Relaxed crystal structures

Na2Ti2Si2O9 (Pbcn), relaxed in HSE06:
{"group": "Pbcn", "cell": {"a": 8.686, "b": 5.231, "c": 14.536}, "sites": [["Na", "8d", 0.0634, 0.6398, 0.1547], ["Ti", "8d", 0.1509, 0.13, 0.3308], ["Si", "8d", 0.3423, 0.2993, 0.5266], ["O", "4c", 0, 0.0083, 0.25], ["O", "8d", 0.1833, 0.4394, 0.2779], ["O", "8d", 0.0074, 0.24, 0.4266], ["O", "8d", 0.3344, 0.2986, 0.4158], ["O", "8d", 0.2354, 0.0632, 0.5668]]}

ZnSi(BO3)2 (R-3), relaxed in HSE06:
{"group": "R-3", "cell": {"a": 4.495, "c": 14.142}, "sites": [["Zn", "3a", 0, 0, 0], ["Si", "3b", 0, 0, 0.5], ["B", "6c", 0, 0, 0.2384], ["O", "18f", 0.2841, -0.0384, 0.2407]]}

BaSi(BO3)2 (R-3), relaxed in HSE06:
{"group": "R-3", "cell": {"a": 4.75, "c": 16.92}, "sites": [["Ba", "3a", 0, 0, 0], ["Si", "3b", 0, 0, 0.5], ["B", "6c", 0, 0, 0.2229], ["O", "18f", 0.2281, -0.0954, 0.2284]]}

CdSi(BO3)2 (R-3), relaxed in r2SCAN:
{"group": "R-3", "cell": {"a": 4.603, "c": 14.927}, "sites": [["Cd", "3a", 0, 0, 0], ["Si", "3b", 0, 0, 0.5], ["B", "6c", 0, 0, 0.2331], ["O", "18f", 0.2658, -0.0568, 0.2364]]}

Mg2TiSiO6 (R-3), relaxed in r2SCAN:
{"group": "R-3", "cell": {"a": 4.885, "c": 27.571}, "sites": [["Mg", "6c", 0, 0, 0.074], ["Mg", "6c", 0, 0, 0.5693], ["Ti", "6c", 0, 0, 0.6776], ["Si", "6c", 0, 0, 0.1718], ["O", "18f", 0.322, 0.0376, 0.1308], ["O", "18f", 0.3138, 0.0174, 0.6255]]}

Mg2TiSiO6 (R-3), relaxed in HSE06:
{"group": "R-3", "cell": {"a": 4.877, "c": 27.551}, "sites": [["Mg", "6c", 0, 0, 0.0737], ["Mg", "6c", 0, 0, 0.5691], ["Ti", "6c", 0, 0, 0.6773], ["Si", "6c", 0, 0, 0.1715], ["O", "18f", 0.3218, 0.038, 0.1309], ["O", "18f", 0.3142, 0.0187, 0.6257]]}
